Relaxed point defects in Sc3IrO6 (R-3)

Each is one defect in a periodic cell, named by the atoms that it adds and removes. Nearby atoms may have rearranged, and its site needn't be the most stable one. Unless it was free, the lattice is the bulk crystal's, which may come from another functional.

Lu in place of one Ir atom (Ir7LuO48Sc24), loosely relaxed in r2SCAN:
80
Lattice="0 0 -10.3667 -8.8506 5.1099 -3.4556 8.8506 5.1099 -3.4556" pbc="T T T"
O 0.576 8.801 -15.91
Sc -1.388 8.486 -15.152
O 2.62 7.81 -14.523
Ir -0.002 5.113 -13.823
O -5.189 4.198 -13.13
O 3.659 4.201 -13.125
O -1.097 8.671 -13.141
O 0.578 3.693 -12.454
O -1.532 5.301 -12.476
O 7.331 5.323 -12.453
Sc -3.621 5.615 -12.503
Sc 5.24 5.618 -12.495
O 0.973 6.32 -12.489
Sc 2.311 7.976 -12.49
Sc -1.368 3.382 -11.695
Sc -6.655 4.779 -11.696
Sc 2.179 4.785 -11.688
O 3.494 6.435 -11.713
O -5.366 6.455 -11.736
Sc -0.793 7.097 -11.7
O -2.895 7.428 -11.705
O 2.622 2.716 -11.061
O -3.386 4.041 -11.067
O 5.45 4.047 -11.067
O 0.796 8.496 -11.048
O -1.042 3.634 -9.674
O -6.959 4.939 -9.685
O 1.804 4.954 -9.669
O -0.78 6.746 -9.669
O 0.941 1.214 -8.999
Sc 2.242 2.876 -9.04
Sc 5.748 4.235 -9.035
Sc -3.053 4.282 -9.048
O -3.826 6.246 -9.021
O 4.982 6.219 -9.031
O 2.907 7.874 -8.996
Sc 0.809 8.151 -9.038
Ir -0.001 5.112 -8.64
O -2.91 2.351 -8.284
O 3.823 3.978 -8.259
O -0.944 9.01 -8.279
Sc -0.813 2.073 -8.241
O -4.985 4.005 -8.247
Sc 3.05 5.942 -8.231
Sc -5.749 5.991 -8.244
Sc -2.246 7.349 -8.239
O 0.777 3.479 -7.61
O -1.807 5.271 -7.61
O 6.957 5.285 -7.593
O 1.038 6.591 -7.605
Ir -4.427 2.556 -6.912
Ir 4.424 2.557 -6.911
O -0.8 1.728 -6.232
O -5.454 6.177 -6.212
O 3.382 6.184 -6.213
O -2.625 7.509 -6.218
O 2.892 2.796 -5.575
Sc 0.789 3.128 -5.579
O -3.498 3.79 -5.566
Sc -2.182 5.441 -5.592
Sc 6.652 5.445 -5.583
Sc 1.365 6.843 -5.585
O 5.363 3.77 -5.543
Lu -0.002 0.003 -5.184
Sc -2.313 2.25 -4.79
O -0.976 3.905 -4.791
Sc -5.243 4.607 -4.783
Sc 3.618 4.61 -4.776
O -7.334 4.901 -4.827
O 1.529 4.924 -4.804
O -0.581 6.532 -4.826
O -3.663 6.024 -4.154
O 1.093 1.556 -4.139
O 5.186 6.027 -4.149
O -2.623 2.414 -2.757
Sc 1.385 1.74 -2.128
Ir -4.427 2.557 -1.729
Ir 4.423 2.558 -1.729
O -0.578 1.424 -1.369
Ir -0.001 0.002 -0.001

Lu in place of one Ir atom (Ir7LuO48Sc24, charge +2), loosely relaxed in r2SCAN:
80
Lattice="0 0 -10.3667 -8.8506 5.1099 -3.4556 8.8506 5.1099 -3.4556" pbc="T T T"
Sc -1.528 8.464 -15.112
O 2.417 7.913 -14.627
O 5.087 6.116 -14.471
Ir 0.003 5.106 -13.805
O 3.653 4.189 -13.091
O -5.248 4.293 -13.128
O -1.031 8.755 -13.143
O 0.581 3.662 -12.459
O -1.516 5.363 -12.461
Sc 5.204 5.647 -12.458
Sc -3.579 5.675 -12.516
O 0.95 6.317 -12.457
Sc 2.235 7.981 -12.526
O 7.287 5.333 -12.398
Ir 4.384 2.542 -12.064
Ir -4.534 2.638 -12.095
Sc -1.39 3.443 -11.736
Sc 2.165 4.774 -11.673
O 3.456 6.461 -11.707
Sc -0.775 7.191 -11.676
O -2.847 7.486 -11.696
Sc -6.519 4.926 -11.572
O -5.29 6.517 -11.618
O -3.439 4.099 -11.091
O 0.796 8.586 -11.07
O 2.557 2.667 -11.037
O 5.412 4.024 -11.03
Lu -0.01 0.245 -10.407
Ir -4.323 7.721 -10.306
O -1.051 3.58 -9.71
O 1.847 4.937 -9.655
O -7.042 4.957 -9.633
O -0.734 6.845 -9.638
Sc -3.049 4.258 -9.07
Sc 0.953 8.103 -9.066
Sc 2.281 2.913 -9.017
Sc 5.826 4.294 -9.028
O -3.816 6.225 -9.005
O 5.043 6.248 -9.042
O 2.955 7.872 -8.969
O 1.019 1.179 -8.871
Ir 0.011 5.098 -8.679
O -2.896 2.368 -8.253
O -5.003 3.972 -8.303
O 3.891 3.988 -8.224
Sc -5.756 5.932 -8.242
Sc 3.13 5.919 -8.225
Sc -2.257 7.238 -8.19
Sc -0.841 2.084 -8.136
O 1.164 6.447 -7.65
O 0.748 3.482 -7.628
O -1.78 5.228 -7.608
O 7.046 5.337 -7.61
O -0.549 8.446 -7.543
Ir -4.423 2.572 -6.919
O -0.746 1.658 -6.187
O 3.435 6.145 -6.184
O -5.465 6.214 -6.243
O -2.693 7.457 -6.189
O 0.181 8.447 -6.188
Sc 6.381 5.711 -5.738
Sc 0.842 3.075 -5.605
O -3.48 3.821 -5.596
Sc -2.147 5.43 -5.576
Sc 1.366 6.692 -5.638
O 2.952 2.769 -5.547
O 5.541 3.823 -5.463
Ir 0.003 0.01 -5.177
O -7.331 4.916 -4.924
Sc -2.259 2.299 -4.842
O -0.914 3.899 -4.826
Sc -5.227 4.648 -4.799
O 1.555 4.864 -4.769
Sc 3.648 4.555 -4.73
O -0.567 6.558 -4.746
O 1.072 1.493 -4.223
O -3.647 6.022 -4.155
O -2.78 2.568 -2.831
Sc 1.396 1.75 -2.271
O -0.752 1.417 -1.573

Lu in place of one Ir atom (Ir7LuO48Sc24, charge -2), loosely relaxed in r2SCAN:
80
Lattice="0 0 -10.3667 -8.8506 5.1099 -3.4556 8.8506 5.1099 -3.4556" pbc="T T T"
O 0.511 8.827 -15.878
Sc -1.482 8.505 -15.152
O 2.604 7.821 -14.529
Ir -0.006 5.12 -13.826
O 3.339 4.78 -13.382
O -5.307 4.178 -13.062
O -1.123 8.698 -13.14
Sc 5.096 5.582 -12.575
O 0.583 3.663 -12.503
O 7.28 5.312 -12.505
O 0.941 6.361 -12.502
Sc 2.305 7.959 -12.497
Sc -3.596 5.559 -12.382
O -1.437 5.289 -12.334
Sc 2.168 4.775 -11.751
Sc -1.338 3.345 -11.691
Sc -6.704 4.807 -11.692
O -5.394 6.47 -11.729
Sc -0.794 7.121 -11.677
O -2.89 7.443 -11.696
O 3.448 6.459 -11.636
O 2.613 2.765 -11.055
O 5.403 4.115 -11.073
O -3.359 3.974 -11.021
O 0.802 8.523 -11.037
O -1.028 3.612 -9.663
O -6.965 4.945 -9.678
O 1.798 4.983 -9.671
O -0.761 6.768 -9.656
Sc 2.237 2.901 -9.06
Sc 5.726 4.242 -9.059
O -3.815 6.235 -9.051
O 0.917 1.234 -9.012
Sc -3.046 4.26 -9.009
O 4.981 6.234 -9.027
O 2.94 7.926 -8.967
Sc 0.85 8.203 -9.025
Ir -0.005 5.118 -8.644
Sc -0.86 2.037 -8.263
O -2.951 2.312 -8.321
O -4.991 4.005 -8.262
Sc 3.036 5.978 -8.277
O -0.928 9.005 -8.281
O 3.805 4.003 -8.238
Sc -5.736 5.998 -8.23
Sc -2.244 7.336 -8.233
O 0.754 3.469 -7.633
O -1.807 5.253 -7.617
O 6.955 5.294 -7.611
O 1.019 6.625 -7.626
Ir -4.431 2.565 -6.916
Ir 4.42 2.565 -6.916
O -0.814 1.719 -6.25
O 3.348 6.262 -6.265
O -5.411 6.122 -6.217
O -2.611 7.476 -6.24
O -3.458 3.78 -5.655
O 2.879 2.797 -5.592
Sc 0.782 3.12 -5.611
O 5.384 3.768 -5.56
Sc 6.692 5.432 -5.598
Sc 1.326 6.893 -5.598
Sc -2.182 5.47 -5.535
Lu -0.005 0.012 -5.188
Sc 3.586 4.678 -4.901
O 1.428 4.951 -4.949
Sc -2.314 2.282 -4.792
O -0.952 3.881 -4.784
O -7.289 4.928 -4.784
O -0.593 6.576 -4.781
Sc -5.105 4.656 -4.711
O 5.294 6.058 -4.224
O 1.114 1.545 -4.146
O -3.347 5.442 -3.898
O -2.616 2.416 -2.758
Sc 1.474 1.735 -2.135
Ir -4.431 2.564 -1.733
Ir 4.429 2.56 -1.734
O -0.521 1.412 -1.412
Ir -0.005 0.009 -0.007

Lu in place of one Ir atom (Ir7LuO48Sc24, charge -1, atomic moments summing to 1 μB), loosely relaxed in r2SCAN:
80
Lattice="0 0 -10.3667 -8.8506 5.1099 -3.4556 8.8506 5.1099 -3.4556" pbc="T T T"
O 0.544 8.819 -15.894
Sc -1.434 8.5 -15.156
O 2.612 7.815 -14.526
Ir -0.005 5.119 -13.827
O 3.513 4.456 -13.239
O -5.251 4.19 -13.096
O -1.11 8.684 -13.144
O 0.574 3.684 -12.479
O 7.303 5.324 -12.483
Sc -3.608 5.586 -12.456
Sc 5.173 5.613 -12.534
O 0.955 6.348 -12.502
Sc 2.303 7.98 -12.495
O -1.49 5.296 -12.413
Ir -4.43 2.564 -12.1
Ir 4.421 2.564 -12.099
Sc -1.355 3.366 -11.693
Sc -6.678 4.8 -11.697
Sc 2.164 4.794 -11.722
O -5.378 6.468 -11.74
O 3.469 6.462 -11.688
Sc -0.799 7.112 -11.692
O -2.898 7.437 -11.707
O 2.596 2.752 -11.06
O 5.432 4.101 -11.072
O -3.374 4.012 -11.048
O 0.795 8.513 -11.044
O -1.035 3.627 -9.671
O -6.963 4.949 -9.685
O 1.802 4.978 -9.67
O -0.775 6.759 -9.666
Sc 2.236 2.894 -9.053
Sc 5.736 4.242 -9.05
O 0.928 1.227 -9.006
Sc -3.053 4.278 -9.035
O -3.823 6.245 -9.035
O 4.978 6.229 -9.032
O 2.919 7.899 -8.985
Sc 0.826 8.179 -9.035
Ir -0.005 5.119 -8.644
Sc -0.835 2.06 -8.254
O -2.929 2.34 -8.303
O -4.988 4.01 -8.256
O 3.813 3.993 -8.252
Sc 3.043 5.961 -8.252
O -0.938 9.012 -8.282
Sc -5.746 5.996 -8.237
Sc -2.246 7.344 -8.235
O 0.765 3.48 -7.622
O -1.811 5.26 -7.618
O 6.953 5.29 -7.603
O 1.026 6.612 -7.618
Ir -4.43 2.564 -6.916
Ir 4.421 2.564 -6.916
O -0.806 1.726 -6.244
O -5.442 6.138 -6.216
O 3.364 6.227 -6.24
O -2.604 7.486 -6.228
O 2.887 2.802 -5.581
Sc 0.789 3.126 -5.596
O -3.478 3.776 -5.6
Sc -2.173 5.444 -5.567
Sc 6.669 5.439 -5.591
Sc 1.345 6.873 -5.595
O 5.369 3.77 -5.548
Lu -0.005 0.01 -5.189
O 1.481 4.942 -4.874
Sc -2.312 2.259 -4.793
O -0.965 3.89 -4.785
Sc -5.182 4.625 -4.753
Sc 3.599 4.653 -4.831
O -7.313 4.914 -4.806
O -0.583 6.555 -4.809
O 5.24 6.048 -4.191
O 1.1 1.555 -4.143
O -3.522 5.781 -4.049
O -2.622 2.423 -2.762
Sc 1.424 1.739 -2.131
O -0.553 1.42 -1.394
Ir -0.004 0.009 -0.005
